Relaxed crystal structures

Sr3SbBr3 (Pm-3m), relaxed in r2SCAN+rVV10:
{"group": "Pm-3m", "cell": {"a": 6.389}, "sites": [["Sr", "3c", 0, 0.5, 0.5], ["Sb", "1b", 0.5, 0.5, 0.5], ["Br", "3d", 0.5, 0, 0]]}

Sr3SbN (Pm-3m), relaxed in r2SCAN+rVV10:
{"group": "Pm-3m", "cell": {"a": 5.163}, "sites": [["Sr", "3c", 0, 0.5, 0.5], ["Sb", "1a", 0, 0, 0], ["N", "1b", 0.5, 0.5, 0.5]]}

Mg3SbN (Pm-3m), relaxed in r2SCAN+rVV10:
{"group": "Pm-3m", "cell": {"a": 4.334}, "sites": [["Mg", "3c", 0, 0.5, 0.5], ["Sb", "1a", 0, 0, 0], ["N", "1b", 0.5, 0.5, 0.5]]}

Mg3Sb2 (Ia-3), relaxed in r2SCAN+rVV10:
{"group": "Ia-3", "cell": {"a": 13.268}, "sites": [["Mg", "48e", 0.3833, 0.1401, 0.3778], ["Sb", "8b", 0.25, 0.25, 0.25], ["Sb", "24d", 0.9839, 0, 0.25]]}

LiBeSb (P63mc), relaxed in r2SCAN+rVV10:
{"group": "P6_3mc", "cell": {"a": 4.152, "c": 6.743}, "sites": [["Li", "2a", 0, 0, 0.22], ["Be", "2b", "1/3", "2/3", 0.3689], ["Sb", "2b", "1/3", "2/3", -0.0146]]}

Mg5SiSb2 (I-4m2), relaxed in r2SCAN+rVV10:
{"group": "I-4m2", "cell": {"a": 4.58, "c": 19.825}, "sites": [["Si", "2a", 0, 0, 0], ["Sb", "4e", 0, 0, 0.3354], ["Mg", "4f", 0, 0.5, 0.0764], ["Mg", "4f", 0, 0.5, 0.9176], ["Mg", "2c", 0, 0.5, 0.25]]}

Mg3Sb2 (P42/nmc), relaxed in r2SCAN+rVV10:
{"group": "P4_2/nmc", "origin": 1, "cell": {"a": 4.674, "c": 13.315}, "sites": [["Mg", "2a", 0, 0, 0], ["Mg", "4c", 0, 0, 0.2588], ["Sb", "4d", 0, 0.5, 0.125]]}

Ca3SbN (Pm-3m), relaxed in r2SCAN+rVV10:
{"group": "Pm-3m", "cell": {"a": 4.829}, "sites": [["Ca", "3c", 0, 0.5, 0.5], ["Sb", "1a", 0, 0, 0], ["N", "1b", 0.5, 0.5, 0.5]]}

Ca2ScCSb (P4/mmm), relaxed in r2SCAN+rVV10:
{"group": "P4/mmm", "cell": {"a": 4.934, "c": 4.542}, "sites": [["Ca", "2e", 0, 0.5, 0.5], ["Sc", "1c", 0.5, 0.5, 0], ["Sb", "1a", 0, 0, 0], ["C", "1d", 0.5, 0.5, 0.5]]}

Ca4SbPO (I4mm), relaxed in r2SCAN+rVV10:
{"group": "I4mm", "cell": {"a": 4.551, "c": 15.946}, "sites": [["Ca", "4b", 0, 0.5, 0], ["Ca", "2a", 0, 0, 0.1923], ["Ca", "2a", 0, 0, 0.8424], ["Sb", "2a", 0, 0, 0.646], ["P", "2a", 0, 0, 0.3733], ["O", "2a", 0, 0, -0.0122]]}
